Relaxed structures from a DFT study of these cases:
- trimethylaluminium adsorbed on a full inhibitor layer of bis(dimethylamino)dimethylsilane (bound by SiMe2(NMe2)2 + H* → SiC4H12N* + C2H7N; 1.8 per nm²) on amorphous Al2O3 with 7.2 OH per nm²
- the reaction O-H* + AlMe3 → O-AlMe2* + CH4 (AlMe3 = trimethylaluminium) at a full inhibitor layer of bis(dimethylamino)dimethylsilane (bound by SiMe2(NMe2)2 + H* → SiC4H12N* + C2H7N; 1.8 per nm²) on amorphous Al2O3 with 7.2 OH per nm²
- the reaction AlMe3 → AlMe2* + Me* (AlMe3 = trimethylaluminium) at a full inhibitor layer of bis(dimethylamino)dimethylsilane (bound by SiMe2(NMe2)2 + H* → SiC4H12N* + C2H7N; 1.8 per nm²) on amorphous Al2O3 with 7.2 OH per nm²
- the reaction O-[C4H12NSi]* + AlMe3 → O-AlMe2* + [C4H12NSi]Me (AlMe3 = trimethylaluminium) at a full inhibitor layer of bis(dimethylamino)dimethylsilane (bound by SiMe2(NMe2)2 + H* → SiC4H12N* + C2H7N; 1.8 per nm²) on amorphous Al2O3 with 7.2 OH per nm²
- trimethylaluminium adsorbed on a full inhibitor layer of bis(dimethylamino)dimethylsilane (bound by SiMe2(NMe2)2 + H* → SiC4H12N* + C2H7N; 1.8 per nm²), less one molecule per cell, on amorphous Al2O3 with 7.2 OH per nm²
- the reaction AlMe3 → AlMe2* + Me* (AlMe3 = trimethylaluminium) at a full inhibitor layer of bis(dimethylamino)dimethylsilane (bound by SiMe2(NMe2)2 + H* → SiC4H12N* + C2H7N; 1.8 per nm²), less one molecule per cell, on amorphous Al2O3 with 7.2 OH per nm²
- the reaction O-H* + AlMe3 → O-AlMe2* + CH4 (AlMe3 = trimethylaluminium) at a full inhibitor layer of bis(dimethylamino)dimethylsilane (bound by SiMe2(NMe2)2 + H* → SiC4H12N* + C2H7N; 1.8 per nm²), less one molecule per cell, on amorphous Al2O3 with 7.2 OH per nm²
- the reaction O-[C4H12NSi]* + AlMe3 → O-AlMe2* + [C4H12NSi]Me (AlMe3 = trimethylaluminium) at a full inhibitor layer of bis(dimethylamino)dimethylsilane (bound by SiMe2(NMe2)2 + H* → SiC4H12N* + C2H7N; 1.8 per nm²), less one molecule per cell, on amorphous Al2O3 with 7.2 OH per nm²

They can include metastable forms and reference structures, such as a clean host or a free molecule. Learned potentials proposed many of the starting structures, and made any amorphous part.

A slab (Al36C8H36N2O61Si2), relaxed in r2SCAN+rVV10 with the first 52 atoms held:
145
Lattice="10.3634 0 0 -0.0736 10.699 0 0 0 27.5" pbc="T T F"
H 0.559 4.656 6
H 9.607 0.713 6.199
H 5.632 10.403 6.731
O 0.467 5.129 6.829
O 9.748 10.666 6.761
H 9.216 6.821 7.071
O 5.081 10.394 7.52
H 5.85 3.325 7.611
H 1.074 0.032 7.696
O 8.667 6.339 7.703
O 9.895 2.857 7.856
O 7.309 9.059 7.923
O 7.394 1.112 8.008
O 5.21 2.731 8.013
O 2.407 3.369 8.13
Al 9.449 4.684 8.081
Al 1.776 5.05 8.104
O 2.843 6.349 8.106
Al 8.641 10.293 8.097
O 1.708 0.529 8.281
Al 1.059 2.227 8.485
Al 5.694 1.061 8.626
O 7.882 4.029 8.639
O 9.609 8.793 8.656
Al 8.473 2.212 8.85
Al 5.698 9.097 8.78
Al 8.071 7.672 8.858
O 3.776 9.044 9.201
Al 3.864 3.176 9.336
O 0.419 4.942 9.326
O 9.387 0.712 9.424
Al 3.141 7.388 9.432
O 4.031 1.361 9.509
O 6.329 7.542 9.528
Al 2.936 10.63 9.5
O 5.972 10.427 9.972
Al 6.879 4.149 10.114
O 0.801 2.328 10.245
O 5.134 4.168 10.174
Al 10.305 8.272 10.16
O 1.593 7.613 10.329
O 9.011 7.104 10.36
O 7.605 2.534 10.503
O 2.728 4.054 10.619
Al 0.226 0.58 10.739
O 4.096 6.629 10.674
Al 0.954 4.024 10.781
O 1.936 10.629 10.955
O 7.274 5.504 11.122
Al 5.875 6.843 11.183
O 9.971 9.604 11.252
Al 4.009 4.947 11.604
Al 5.88 10.117 11.641
Al 8.892 5.934 11.702
O 10.055 4.546 11.951
Al 8.009 1.813 12.088
Al 1.992 7.263 12.083
O 9.738 1.325 12.213
O 6.366 8.453 12.205
O 4.383 10.535 12.505
O 6.88 0.548 12.58
O 2.476 5.643 12.568
O 5.235 5.97 12.617
O 0.272 7.415 12.659
Al 2.549 10.395 12.688
O 4.51 3.565 12.763
Al 10.1 9.117 12.894
O 2.724 8.536 13.068
O 7.624 3.116 13.178
O 2.311 1.422 13.334
O 8.615 5.919 13.511
O 0.872 10.229 13.535
Al 0.393 1.208 13.713
Al 3.495 2.588 13.829
Al 6.008 3.341 13.775
Al 9.678 4.36 13.809
Al 7.068 8.524 13.889
O 8.817 8.599 13.94
Al 5.359 0.236 14.039
O 0.316 2.92 14.323
Al 2.273 5.351 14.315
Al 5.132 6.155 14.319
O 5.073 1.913 14.495
O 0.552 5.513 14.538
Al 9.959 7.04 14.456
H 1.251 3.249 14.648
O 2.641 3.738 14.813
O 6.491 7.155 14.812
O 6.637 10.019 14.811
O 9.405 0.938 14.946
O 6.046 4.724 14.899
O 3.492 6.572 14.86
Al 2.836 8.328 14.94
O 3.913 9.952 14.915
Al 7.641 5.621 15.093
O 0.967 8.064 15.193
O 8.652 4.125 15.334
Al 8.055 10.675 15.7
Al 9.153 2.513 15.892
O 8.854 6.733 15.942
H 3.946 10.04 15.882
H 0.746 8.378 16.096
H 8.542 7.586 16.317
O 7.648 1.543 16.527
O 3.06 8.499 16.705
O 8.504 9.382 16.761
H 4.563 1.236 16.915
H 9.397 9.35 17.131
H 0.973 5.975 17.212
O 10.165 2.586 17.289
H 0.423 3.312 17.365
H 4.415 3.459 17.394
H 5.163 5.05 17.369
H 2.674 5.539 17.443
H 5.306 10.516 17.615
H 1.72 10.637 17.56
C 5.16 0.881 17.757
Si 6.745 1.843 17.919
C 5.098 4.112 17.937
C 1.841 6.109 17.864
H 7.47 5.337 17.998
Si 2.328 7.91 18.014
N 6.409 3.513 18.077
H 0.175 0.137 18.224
N 0.816 8.831 18.166
C 1.035 10.276 18.328
C 7.387 4.434 18.623
H 4.552 0.969 18.661
H 8.378 3.978 18.66
H 1.605 5.67 18.837
H 4.651 4.351 18.913
H 10.038 7.278 19.021
H 7.909 0.14 19.241
C 10.269 8.329 19.202
H 9.328 8.885 19.186
C 7.78 1.222 19.33
H 8.774 1.674 19.312
H 1.455 10.526 19.314
H 4.329 7.56 19.398
C 3.421 8.161 19.503
H 7.114 4.769 19.634
H 3.732 9.204 19.599
H 0.329 8.429 20.213
H 7.313 1.433 20.295
H 2.935 7.863 20.435

A slab (Al37C11H45N2O61Si2), relaxed in r2SCAN+rVV10 with the first 52 atoms held:
158
Lattice="10.3634 0 0 -0.0736 10.699 0 0 0 30" pbc="T T F"
H 0.559 4.656 6
H 9.607 0.713 6.199
H 5.632 10.403 6.731
O 0.467 5.129 6.829
O 9.748 10.666 6.761
H 9.216 6.821 7.071
O 5.081 10.394 7.52
H 5.85 3.325 7.611
H 1.074 0.032 7.696
O 8.667 6.339 7.703
O 9.895 2.857 7.856
O 7.309 9.059 7.923
O 7.394 1.112 8.008
O 5.21 2.731 8.013
O 2.407 3.369 8.13
Al 9.449 4.684 8.081
Al 1.776 5.05 8.104
O 2.843 6.349 8.106
Al 8.641 10.293 8.097
O 1.708 0.529 8.281
Al 1.059 2.227 8.485
Al 5.694 1.061 8.626
O 7.882 4.029 8.639
O 9.609 8.793 8.656
Al 8.473 2.212 8.85
Al 5.698 9.097 8.78
Al 8.071 7.672 8.858
O 3.776 9.044 9.201
Al 3.864 3.176 9.336
O 0.419 4.942 9.326
O 9.387 0.712 9.424
Al 3.141 7.388 9.432
O 4.031 1.361 9.509
O 6.329 7.542 9.528
Al 2.936 10.63 9.5
O 5.972 10.427 9.972
Al 6.879 4.149 10.114
O 0.801 2.328 10.245
O 5.134 4.168 10.174
Al 10.305 8.272 10.16
O 1.593 7.613 10.329
O 9.011 7.104 10.36
O 7.605 2.534 10.503
O 2.728 4.054 10.619
Al 0.226 0.58 10.739
O 4.096 6.629 10.674
Al 0.954 4.024 10.781
O 1.936 10.629 10.955
O 7.274 5.504 11.122
Al 5.875 6.843 11.183
O 9.971 9.604 11.252
Al 4.009 4.947 11.604
Al 5.883 10.109 11.638
Al 8.89 5.935 11.692
O 10.049 4.572 11.919
Al 8.002 1.817 12.087
Al 1.991 7.268 12.082
O 9.713 1.3 12.211
O 6.383 8.452 12.213
O 4.395 10.515 12.507
O 6.871 0.549 12.589
O 2.496 5.657 12.577
O 5.241 5.972 12.626
O 0.271 7.419 12.646
O 4.529 3.553 12.747
Al 2.551 10.412 12.693
Al 10.11 9.125 12.896
O 7.618 3.152 13.128
O 2.701 8.555 13.07
O 2.388 1.38 13.391
O 8.632 5.921 13.508
O 0.839 10.265 13.563
Al 0.336 1.24 13.74
Al 6.023 3.354 13.747
Al 3.534 2.584 13.846
Al 9.715 4.338 13.779
Al 7.088 8.526 13.897
Al 5.407 0.238 14.018
O 0.469 2.983 14.034
O 8.835 8.6 13.958
Al 2.302 5.352 14.322
Al 5.152 6.159 14.33
Al 9.971 7.025 14.428
O 5.127 1.912 14.503
H 1.314 3.258 14.51
O 0.579 5.519 14.533
O 2.763 3.777 14.841
O 6.519 7.152 14.824
O 6.697 10.034 14.825
O 6.071 4.72 14.912
O 3.514 6.598 14.878
Al 2.845 8.337 14.934
O 4.011 9.873 14.92
O 9.355 1.122 15.001
Al 7.678 5.599 15.071
O 0.964 8.069 15.15
O 8.703 4.091 15.286
Al 8.188 0.021 15.691
O 8.892 6.696 15.947
H 0.694 8.551 15.941
H 4.077 9.943 15.885
Al 9.086 2.654 16.282
H 8.611 7.545 16.343
H 1.215 1.865 16.566
H 4.926 2.954 16.641
O 2.944 8.547 16.714
O 8.658 9.424 16.736
O 7.632 1.434 16.754
C 0.495 2.454 17.145
H 4.573 0.568 17.173
H 0.829 6.2 17.221
H 0.984 3.42 17.323
H 2.39 5.373 17.264
H 5.576 9.869 17.447
H 9.24 9.621 17.473
H 4.763 4.401 17.63
C 4.844 3.311 17.665
C 5.312 0.129 17.847
C 1.755 6.088 17.795
H 1.7 10.416 17.782
O 8.452 3.75 17.868
H 7.451 3.634 17.985
Si 6.698 1.325 18.129
H 0.411 1.968 18.124
H 3.917 2.914 18.102
Si 2.619 7.734 18.063
H 4.904 6.836 18.32
N 6.027 2.922 18.443
H 7.636 6.833 18.546
H 1.534 5.636 18.768
C 1.444 10.151 18.808
H 4.722 10.63 18.791
H 9.278 7.39 18.853
Al 9.258 4.856 18.95
C 4.204 7.346 18.991
N 1.53 8.721 19
H 0.424 10.508 19.014
C 8.529 6.647 19.149
H 4.703 8.245 19.359
H 8.042 10.482 19.378
H 2.184 0.021 19.48
C 7.764 0.803 19.559
H 8.638 1.447 19.677
C 5.939 3.412 19.817
H 5.78 4.496 19.808
H 4.026 6.686 19.845
H 0.844 3.439 19.886
H 8.276 6.852 20.195
C 0.057 4.068 20.303
H 5.107 2.959 20.373
H 6.862 3.204 20.36
C 1.198 8.331 20.352
H 7.211 0.789 20.501
H 1.231 7.245 20.463
H 0.182 8.656 20.613
H 0.525 4.828 20.935
H 9.825 3.431 20.969
H 1.883 8.767 21.098

A slab (Al37C11H45N2O61Si2), relaxed in r2SCAN+rVV10 with the first 52 atoms held:
158
Lattice="10.3634 0 0 -0.0736 10.699 0 0 0 30" pbc="T T F"
H 0.559 4.656 6
H 9.607 0.713 6.199
H 5.632 10.403 6.731
O 0.467 5.129 6.829
O 9.748 10.666 6.761
H 9.216 6.821 7.071
O 5.081 10.394 7.52
H 5.85 3.325 7.611
H 1.074 0.032 7.696
O 8.667 6.339 7.703
O 9.895 2.857 7.856
O 7.309 9.059 7.923
O 7.394 1.112 8.008
O 5.21 2.731 8.013
O 2.407 3.369 8.13
Al 9.449 4.684 8.081
Al 1.776 5.05 8.104
O 2.843 6.349 8.106
Al 8.641 10.293 8.097
O 1.708 0.529 8.281
Al 1.059 2.227 8.485
Al 5.694 1.061 8.626
O 7.882 4.029 8.639
O 9.609 8.793 8.656
Al 8.473 2.212 8.85
Al 5.698 9.097 8.78
Al 8.071 7.672 8.858
O 3.776 9.044 9.201
Al 3.864 3.176 9.336
O 0.419 4.942 9.326
O 9.387 0.712 9.424
Al 3.141 7.388 9.432
O 4.031 1.361 9.509
O 6.329 7.542 9.528
Al 2.936 10.63 9.5
O 5.972 10.427 9.972
Al 6.879 4.149 10.114
O 0.801 2.328 10.245
O 5.134 4.168 10.174
Al 10.305 8.272 10.16
O 1.593 7.613 10.329
O 9.011 7.104 10.36
O 7.605 2.534 10.503
O 2.728 4.054 10.619
Al 0.226 0.58 10.739
O 4.096 6.629 10.674
Al 0.954 4.024 10.781
O 1.936 10.629 10.955
O 7.274 5.504 11.122
Al 5.875 6.843 11.183
O 9.971 9.604 11.252
Al 4.009 4.947 11.604
Al 5.901 10.089 11.632
Al 8.879 5.929 11.701
O 10.053 4.586 11.936
Al 7.998 1.812 12.083
Al 2.057 7.277 12.067
O 9.707 1.289 12.225
O 6.42 8.432 12.202
O 4.411 10.489 12.489
O 6.884 0.533 12.574
O 2.498 5.657 12.591
O 5.239 5.972 12.619
O 0.329 7.448 12.614
O 4.505 3.549 12.73
Al 2.567 10.417 12.697
Al 10.114 9.153 12.891
O 7.586 3.161 13.087
O 2.717 8.562 13.087
O 2.413 1.362 13.395
O 8.681 5.954 13.577
O 0.841 10.265 13.583
Al 6 3.339 13.715
Al 0.289 1.224 13.788
Al 3.537 2.572 13.845
Al 9.751 4.321 13.803
Al 7.122 8.495 13.894
Al 5.43 0.221 13.999
O 0.497 2.964 14.029
O 8.886 8.519 13.963
Al 2.328 5.346 14.346
Al 5.156 6.153 14.325
Al 10.09 7.035 14.279
O 5.141 1.896 14.459
H 1.34 3.23 14.519
O 0.591 5.517 14.571
O 2.767 3.762 14.846
O 6.552 7.114 14.792
O 6.716 10 14.785
O 6.022 4.686 14.887
O 3.529 6.6 14.875
O 4.04 9.895 14.917
Al 2.881 8.346 14.953
O 9.34 1.081 15.052
Al 7.622 5.51 15.101
O 8.691 4.053 15.217
O 0.985 8.026 15.195
Al 8.114 10.646 15.725
H 4.12 9.957 15.882
H 0.739 8.332 16.096
Al 8.802 2.709 16.394
O 8.424 6.368 16.536
H 4.7 2.094 16.64
H 8.23 7.333 16.608
O 3.07 8.566 16.72
O 8.558 9.242 16.667
O 7.561 1.281 16.81
H 0.966 2.264 16.913
H 9.464 9.136 17
H 1.562 10.618 17.108
H 1.122 5.973 17.261
C 0.13 2.78 17.395
H 4.132 3.488 17.549
H 0.423 3.835 17.456
O 7.688 3.841 17.495
H 2.848 5.697 17.504
H 6.18 9.398 17.462
C 4.471 2.451 17.643
H 5.449 6.226 17.729
H 0.045 0.154 17.835
H 6.846 3.414 17.84
H 4.692 10.295 17.795
C 1.966 6.194 17.92
Si 2.319 8.019 18.033
N 0.767 8.902 18.037
C 0.937 10.357 17.964
H 3.639 1.862 18.056
C 5.723 10.137 18.12
Al 7.923 5.494 18.164
Si 6.745 1.023 18.252
H 0.078 2.422 18.428
N 5.665 2.382 18.487
C 6.182 6.329 18.539
H 6.301 7.404 18.709
H 1.469 0.077 18.873
H 1.765 5.736 18.89
H 9.254 8.851 19.034
H 5.661 9.685 19.112
C 10.291 8.534 19.183
H 10.292 7.453 19.303
H 5.719 5.926 19.447
H 8.737 0.274 19.463
H 10.181 5.146 19.503
H 4.178 7.903 19.648
C 3.201 8.39 19.631
C 7.963 1.021 19.651
C 9.127 5.336 19.706
H 8.457 1.99 19.754
C 5.378 2.847 19.843
H 4.899 3.829 19.792
H 3.348 9.458 19.798
H 0.29 8.989 20.117
H 8.758 4.442 20.229
H 4.697 2.171 20.379
H 6.297 2.949 20.421
H 9.054 6.156 20.425
H 2.62 7.995 20.469
H 7.486 0.771 20.601

A slab (Al36C8H36N2O61Si2), relaxed in r2SCAN+rVV10 with the first 52 atoms held:
145
Lattice="10.3634 0 0 -0.0736 10.699 0 0 0 27.5" pbc="T T F"
H 0.559 4.656 6
H 9.607 0.713 6.199
H 5.632 10.403 6.731
O 0.467 5.129 6.829
O 9.748 10.666 6.761
H 9.216 6.821 7.071
O 5.081 10.394 7.52
H 5.85 3.325 7.611
H 1.074 0.032 7.696
O 8.667 6.339 7.703
O 9.895 2.857 7.856
O 7.309 9.059 7.923
O 7.394 1.112 8.008
O 5.21 2.731 8.013
O 2.407 3.369 8.13
Al 9.449 4.684 8.081
Al 1.776 5.05 8.104
O 2.843 6.349 8.106
Al 8.641 10.293 8.097
O 1.708 0.529 8.281
Al 1.059 2.227 8.485
Al 5.694 1.061 8.626
O 7.882 4.029 8.639
O 9.609 8.793 8.656
Al 8.473 2.212 8.85
Al 5.698 9.097 8.78
Al 8.071 7.672 8.858
O 3.776 9.044 9.201
Al 3.864 3.176 9.336
O 0.419 4.942 9.326
O 9.387 0.712 9.424
Al 3.141 7.388 9.432
O 4.031 1.361 9.509
O 6.329 7.542 9.528
Al 2.936 10.63 9.5
O 5.972 10.427 9.972
Al 6.879 4.149 10.114
O 0.801 2.328 10.245
O 5.134 4.168 10.174
Al 10.305 8.272 10.16
O 1.593 7.613 10.329
O 9.011 7.104 10.36
O 7.605 2.534 10.503
O 2.728 4.054 10.619
Al 0.226 0.58 10.739
O 4.096 6.629 10.674
Al 0.954 4.024 10.781
O 1.936 10.629 10.955
O 7.274 5.504 11.122
Al 5.875 6.843 11.183
O 9.971 9.604 11.252
Al 4.009 4.947 11.604
Al 5.88 10.118 11.642
Al 8.892 5.934 11.702
O 10.055 4.546 11.951
Al 8.01 1.812 12.087
Al 1.991 7.263 12.083
O 9.739 1.325 12.213
O 6.364 8.452 12.205
O 4.384 10.532 12.506
O 6.882 0.548 12.58
O 2.475 5.643 12.568
O 5.235 5.971 12.616
O 0.272 7.415 12.66
Al 2.548 10.395 12.688
O 4.512 3.564 12.761
Al 10.099 9.117 12.894
O 2.722 8.536 13.068
O 7.627 3.116 13.177
O 2.312 1.421 13.334
O 8.615 5.918 13.512
O 0.87 10.229 13.536
Al 0.392 1.209 13.714
Al 3.496 2.588 13.828
Al 6.01 3.34 13.773
Al 9.678 4.358 13.808
Al 7.068 8.522 13.888
O 8.817 8.599 13.94
Al 5.357 0.235 14.042
O 0.317 2.92 14.32
Al 2.272 5.35 14.315
Al 5.132 6.154 14.318
O 5.075 1.913 14.495
O 0.551 5.512 14.538
Al 9.958 7.039 14.456
H 1.249 3.247 14.648
O 2.645 3.739 14.812
O 6.49 7.154 14.811
O 6.635 10.016 14.81
O 9.405 0.939 14.949
O 6.046 4.723 14.897
O 3.492 6.572 14.859
Al 2.835 8.328 14.941
O 3.911 9.953 14.916
Al 7.641 5.62 15.093
O 0.966 8.062 15.194
O 8.653 4.125 15.337
Al 8.054 10.673 15.697
Al 9.144 2.511 15.896
O 8.853 6.732 15.942
H 3.941 10.04 15.883
H 0.747 8.372 16.099
H 8.542 7.586 16.317
O 7.641 1.538 16.523
O 3.061 8.5 16.706
O 8.504 9.381 16.759
H 4.549 1.254 16.923
H 9.398 9.349 17.126
H 0.998 5.96 17.202
O 10.158 2.581 17.292
H 4.472 3.502 17.289
H 0.365 3.342 17.407
H 5.21 5.09 17.419
H 2.699 5.537 17.45
H 5.29 10.525 17.608
H 1.717 10.632 17.581
C 5.152 0.89 17.758
Si 6.745 1.838 17.919
C 5.118 4.116 17.915
C 1.859 6.102 17.863
Si 2.332 7.906 18.014
N 6.424 3.511 18.087
H 7.507 5.324 18.083
H 0.167 0.121 18.236
N 0.813 8.817 18.163
C 1.027 10.262 18.341
H 4.553 0.977 18.668
C 7.385 4.414 18.691
H 8.367 3.945 18.767
H 1.618 5.663 18.835
H 4.613 4.287 18.878
H 10.028 7.255 18.991
H 7.882 0.115 19.232
C 10.261 8.302 19.188
H 9.321 8.861 19.176
C 7.772 1.198 19.327
H 8.773 1.634 19.311
H 1.441 10.502 19.332
H 4.334 7.567 19.398
C 3.423 8.164 19.504
H 3.729 9.208 19.602
H 7.068 4.736 19.695
H 0.316 8.387 20.203
H 7.308 1.412 20.293
H 2.939 7.861 20.435

A slab (Al36C8H36N2O61Si2), relaxed in r2SCAN+rVV10 with the first 52 atoms held:
145
Lattice="10.3634 0 0 -0.0736 10.699 0 0 0 27.5" pbc="T T F"
H 0.559 4.656 6
H 9.607 0.713 6.199
H 5.632 10.403 6.731
O 0.467 5.129 6.829
O 9.748 10.666 6.761
H 9.216 6.821 7.071
O 5.081 10.394 7.52
H 5.85 3.325 7.611
H 1.074 0.032 7.696
O 8.667 6.339 7.703
O 9.895 2.857 7.856
O 7.309 9.059 7.923
O 7.394 1.112 8.008
O 5.21 2.731 8.013
O 2.407 3.369 8.13
Al 9.449 4.684 8.081
Al 1.776 5.05 8.104
O 2.843 6.349 8.106
Al 8.641 10.293 8.097
O 1.708 0.529 8.281
Al 1.059 2.227 8.485
Al 5.694 1.061 8.626
O 7.882 4.029 8.639
O 9.609 8.793 8.656
Al 8.473 2.212 8.85
Al 5.698 9.097 8.78
Al 8.071 7.672 8.858
O 3.776 9.044 9.201
Al 3.864 3.176 9.336
O 0.419 4.942 9.326
O 9.387 0.712 9.424
Al 3.141 7.388 9.432
O 4.031 1.361 9.509
O 6.329 7.542 9.528
Al 2.936 10.63 9.5
O 5.972 10.427 9.972
Al 6.879 4.149 10.114
O 0.801 2.328 10.245
O 5.134 4.168 10.174
Al 10.305 8.272 10.16
O 1.593 7.613 10.329
O 9.011 7.104 10.36
O 7.605 2.534 10.503
O 2.728 4.054 10.619
Al 0.226 0.58 10.739
O 4.096 6.629 10.674
Al 0.954 4.024 10.781
O 1.936 10.629 10.955
O 7.274 5.504 11.122
Al 5.875 6.843 11.183
O 9.971 9.604 11.252
Al 4.009 4.947 11.604
Al 5.881 10.117 11.641
Al 8.893 5.933 11.702
O 10.054 4.544 11.951
Al 8.009 1.813 12.088
Al 1.991 7.263 12.082
O 9.737 1.324 12.214
O 6.366 8.454 12.206
O 4.385 10.537 12.498
O 6.879 0.55 12.581
O 2.476 5.644 12.569
O 5.237 5.969 12.618
O 0.272 7.411 12.66
Al 2.552 10.396 12.69
O 4.508 3.566 12.759
Al 10.101 9.114 12.894
O 2.724 8.535 13.066
O 7.625 3.122 13.173
O 2.31 1.423 13.333
O 8.611 5.913 13.512
O 0.872 10.226 13.537
Al 0.392 1.205 13.713
Al 3.494 2.589 13.828
Al 6.007 3.347 13.766
Al 9.668 4.352 13.808
Al 7.068 8.525 13.892
O 8.817 8.594 13.937
Al 5.365 0.242 14.033
O 0.313 2.917 14.323
Al 2.268 5.352 14.315
Al 5.127 6.158 14.321
O 5.079 1.919 14.488
O 0.546 5.506 14.541
Al 9.956 7.035 14.458
H 1.249 3.248 14.642
O 2.638 3.739 14.808
O 6.489 7.154 14.811
O 6.638 10.022 14.814
O 9.404 0.934 14.949
O 6.037 4.723 14.907
O 3.487 6.576 14.864
Al 2.834 8.335 14.938
O 3.903 9.972 14.898
Al 7.639 5.621 15.093
O 0.967 8.057 15.195
O 8.64 4.112 15.337
Al 8.063 10.663 15.712
Al 9.167 2.507 15.902
O 8.85 6.724 15.943
H 3.911 10.083 15.863
H 0.745 8.374 16.096
H 8.542 7.582 16.316
O 7.69 1.517 16.579
O 3.063 8.533 16.698
O 8.506 9.343 16.741
H 4.638 1.445 16.911
H 9.387 9.323 17.138
H 1.096 5.982 17.235
O 10.199 2.609 17.279
H 0.477 3.32 17.321
H 6.125 4.024 17.337
H 1.638 10.687 17.441
H 5.173 10.585 17.515
H 2.787 5.601 17.603
C 5.152 0.954 17.741
C 1.913 6.166 17.941
Si 6.81 1.761 17.997
Si 2.345 7.983 18.03
H 0.115 0.16 18.167
C 6.692 3.608 18.174
H 7.681 4.076 18.181
N 0.814 8.877 18.151
C 0.997 10.333 18.25
H 4.524 1.043 18.63
H 1.617 5.762 18.912
H 6.185 3.879 19.102
H 10.077 7.337 19.078
C 10.28 8.4 19.208
H 9.326 8.931 19.162
H 1.449 10.634 19.207
N 7.556 1.047 19.36
H 4.359 7.76 19.43
H 9.092 2.478 19.464
C 3.426 8.324 19.511
H 6.254 10.038 19.456
H 3.687 9.383 19.576
C 8.632 1.706 20.079
C 6.951 10.602 20.073
H 0.334 8.56 20.214
H 9.419 0.984 20.33
H 7.761 9.922 20.362
H 2.947 8.035 20.45
H 6.505 0.199 20.997
H 8.278 2.152 21.021

A slab (Al37C11H45N2O61Si2), relaxed in r2SCAN+rVV10 with the first 52 atoms held:
158
Lattice="10.3634 0 0 -0.0736 10.699 0 0 0 30" pbc="T T F"
H 0.559 4.656 6
H 9.607 0.713 6.199
H 5.632 10.403 6.731
O 0.467 5.129 6.829
O 9.748 10.666 6.761
H 9.216 6.821 7.071
O 5.081 10.394 7.52
H 5.85 3.325 7.611
H 1.074 0.032 7.696
O 8.667 6.339 7.703
O 9.895 2.857 7.856
O 7.309 9.059 7.923
O 7.394 1.112 8.008
O 5.21 2.731 8.013
O 2.407 3.369 8.13
Al 9.449 4.684 8.081
Al 1.776 5.05 8.104
O 2.843 6.349 8.106
Al 8.641 10.293 8.097
O 1.708 0.529 8.281
Al 1.059 2.227 8.485
Al 5.694 1.061 8.626
O 7.882 4.029 8.639
O 9.609 8.793 8.656
Al 8.473 2.212 8.85
Al 5.698 9.097 8.78
Al 8.071 7.672 8.858
O 3.776 9.044 9.201
Al 3.864 3.176 9.336
O 0.419 4.942 9.326
O 9.387 0.712 9.424
Al 3.141 7.388 9.432
O 4.031 1.361 9.509
O 6.329 7.542 9.528
Al 2.936 10.63 9.5
O 5.972 10.427 9.972
Al 6.879 4.149 10.114
O 0.801 2.328 10.245
O 5.134 4.168 10.174
Al 10.305 8.272 10.16
O 1.593 7.613 10.329
O 9.011 7.104 10.36
O 7.605 2.534 10.503
O 2.728 4.054 10.619
Al 0.226 0.58 10.739
O 4.096 6.629 10.674
Al 0.954 4.024 10.781
O 1.936 10.629 10.955
O 7.274 5.504 11.122
Al 5.875 6.843 11.183
O 9.971 9.604 11.252
Al 4.009 4.947 11.604
Al 5.894 10.122 11.643
Al 8.889 5.932 11.704
O 10.058 4.554 11.946
Al 8.025 1.812 12.081
Al 1.991 7.267 12.093
O 9.748 1.315 12.209
O 6.377 8.45 12.187
O 4.396 10.526 12.508
O 6.897 0.555 12.57
O 2.504 5.665 12.608
O 5.228 5.976 12.615
O 0.276 7.434 12.674
Al 2.561 10.414 12.682
O 4.528 3.565 12.753
Al 10.096 9.134 12.901
O 2.747 8.529 13.083
O 7.657 3.129 13.16
O 2.322 1.431 13.304
O 8.616 5.926 13.515
O 0.892 10.229 13.538
Al 0.404 1.215 13.71
Al 3.513 2.583 13.82
Al 6.033 3.333 13.756
Al 9.654 4.34 13.808
Al 7.066 8.515 13.871
O 8.816 8.644 13.968
Al 5.351 0.239 14.052
O 0.322 2.922 14.291
Al 2.257 5.318 14.339
Al 5.162 6.117 14.315
O 5.098 1.921 14.483
O 0.541 5.499 14.531
Al 9.958 7.031 14.46
H 1.25 3.238 14.63
O 2.646 3.712 14.802
O 6.501 7.142 14.779
O 6.624 10.002 14.787
O 9.404 0.946 14.928
O 6.067 4.7 14.894
Al 2.795 8.443 14.931
O 3.837 10.062 14.919
O 3.53 6.481 14.984
Al 7.649 5.627 15.123
O 0.966 8.061 15.185
O 8.628 4.104 15.335
Al 8.097 10.606 15.659
Al 9.116 2.494 15.928
O 8.871 6.732 15.939
H 3.866 10.135 15.891
H 0.832 8.238 16.128
H 8.61 7.577 16.376
O 7.698 1.428 16.59
O 3.096 8.378 16.65
O 8.553 9.336 16.753
H 4.745 1.116 17.011
Al 3.565 6.758 17.027
H 1.215 5.615 17.205
O 10.129 2.697 17.296
H 5.933 5.649 17.282
H 2.38 1.162 17.414
H 0.311 3.483 17.371
H 2.517 4.436 17.446
H 6.037 7.413 17.428
H 5.323 10.202 17.401
H 2.047 10.109 17.484
C 2.209 5.468 17.647
H 0.758 0.552 17.699
C 5.421 6.539 17.661
H 8.533 9.639 17.674
C 5.276 0.529 17.765
C 1.815 0.364 17.918
H 5.997 3.63 17.971
Si 6.903 1.363 18.075
H 1.091 8.097 18.46
C 6.706 3.119 18.627
H 7.652 3.665 18.598
H 4.637 0.482 18.651
H 2.08 5.555 18.732
H 5.419 6.425 18.751
N 7.848 0.391 19.151
H 9.384 1.829 19.218
H 3.987 8.643 19.188
H 10.117 8.947 19.239
N 2.098 0.376 19.344
C 0.711 8.454 19.42
H 6.405 9.503 19.4
H 2.962 2.294 19.474
H 6.313 3.176 19.645
H 1.215 2.265 19.723
C 8.95 1.053 19.849
C 2.141 1.705 19.912
H 0.523 7.572 20.04
C 7.172 10.038 19.96
H 9.743 0.334 20.075
C 3.606 8.691 20.212
Si 1.963 9.593 20.228
H 7.937 9.313 20.258
H 3.513 7.668 20.589
H 8.618 1.501 20.798
H 4.355 9.203 20.822
H 6.716 10.428 20.882
H 2.299 1.663 20.99
C 1.494 9.938 22.007
H 0.539 10.46 22.093
H 1.406 8.992 22.549
H 2.249 10.534 22.526
